Relaxed structures: MgTe/Zn0.25Mg0.75Te on CdTe(001)

Each layer is strained to the substrate's lattice, and an alloy is one quasirandom cell.

A superlattice of the two layers (Mg41Te48Zn7), relaxed in r2SCAN:
96
Lattice="9.232 0 0 0 9.232 0 0 0 37.4758" pbc="T T T"
Mg 0.036 4.62 0.804
Mg 4.578 4.621 0.758
Mg 0.035 9.228 0.814
Mg 4.58 9.228 0.794
Te 6.911 4.617 2.333
Te 2.321 4.618 2.412
Te 2.314 9.229 2.428
Te 6.918 9.231 2.35
Mg 6.922 2.312 3.947
Mg 6.922 6.92 3.949
Mg 2.313 2.311 3.994
Mg 2.313 6.92 3.999
Te 4.632 2.308 5.564
Te 9.22 2.309 5.557
Te 4.632 6.923 5.566
Te 9.219 6.922 5.559
Mg 4.624 0 7.155
Mg 9.229 0 7.151
Mg 4.624 4.615 7.154
Mg 9.23 4.615 7.151
Te 2.311 -0.001 8.74
Te 6.927 -0.001 8.749
Te 2.311 4.615 8.736
Te 6.927 4.615 8.745
Mg 2.315 2.31 10.332
Mg 6.925 2.31 10.335
Mg 2.315 6.92 10.332
Mg 6.925 6.92 10.335
Te 0.003 2.312 11.916
Te 4.621 2.318 11.929
Te 0.003 6.919 11.917
Te 4.621 6.913 11.929
Mg 4.626 0 13.503
Mg 9.23 0 13.496
Mg 4.626 4.615 13.543
Mg 9.231 4.615 13.513
Te 2.309 0.002 15.068
Te 6.931 0.001 15.094
Te 2.296 4.615 15.113
Te 6.946 4.616 15.137
Mg 2.293 2.287 16.678
Mg 6.947 2.288 16.712
Mg 2.29 6.946 16.675
Mg 6.95 6.945 16.711
Te 4.603 2.308 18.248
Te 4.601 6.926 18.24
Te 0.022 2.226 18.322
Te 0.023 7.018 18.318
Zn 0.032 0.01 19.847
Mg 0.031 4.626 19.812
Mg 4.58 4.621 19.82
Mg 4.589 9.229 19.816
Te 6.924 4.629 21.328
Te 6.998 9.222 21.277
Te 2.301 4.622 21.449
Te 2.233 9.23 21.391
Mg 6.932 2.299 22.844
Zn 2.281 2.294 22.854
Zn 2.281 6.941 22.867
Mg 6.935 6.936 22.885
Te 0.07 2.309 24.35
Te 4.53 2.3 24.319
Te 0.086 6.923 24.393
Te 4.516 6.932 24.36
Mg 0.046 0.02 25.945
Mg 4.563 0.019 25.932
Mg 4.555 4.596 25.939
Mg 0.045 4.596 25.953
Te 6.918 0 27.451
Te 6.921 4.613 27.476
Te 2.308 0.076 27.574
Te 2.295 4.529 27.604
Zn 2.287 2.283 29.087
Mg 6.929 2.291 29.056
Mg 2.297 6.935 29.072
Mg 6.94 6.938 29.057
Te 4.53 2.306 30.549
Te 0.078 2.235 30.604
Te 4.614 6.923 30.611
Te 0.009 7.005 30.667
Zn 0.042 0.025 32.138
Mg 4.575 0.015 32.149
Mg 0.045 4.607 32.144
Mg 4.565 4.6 32.154
Te 7.005 0.022 33.575
Te 6.925 4.6 33.64
Te 2.223 0.004 33.72
Te 2.299 4.615 33.796
Zn 2.279 2.286 35.196
Mg 6.939 2.293 35.193
Zn 2.279 6.948 35.19
Mg 6.939 6.944 35.155
Te 4.539 6.945 36.648
Te 0.073 2.304 36.712
Te 4.531 2.289 36.664
Te 0.065 6.929 36.696
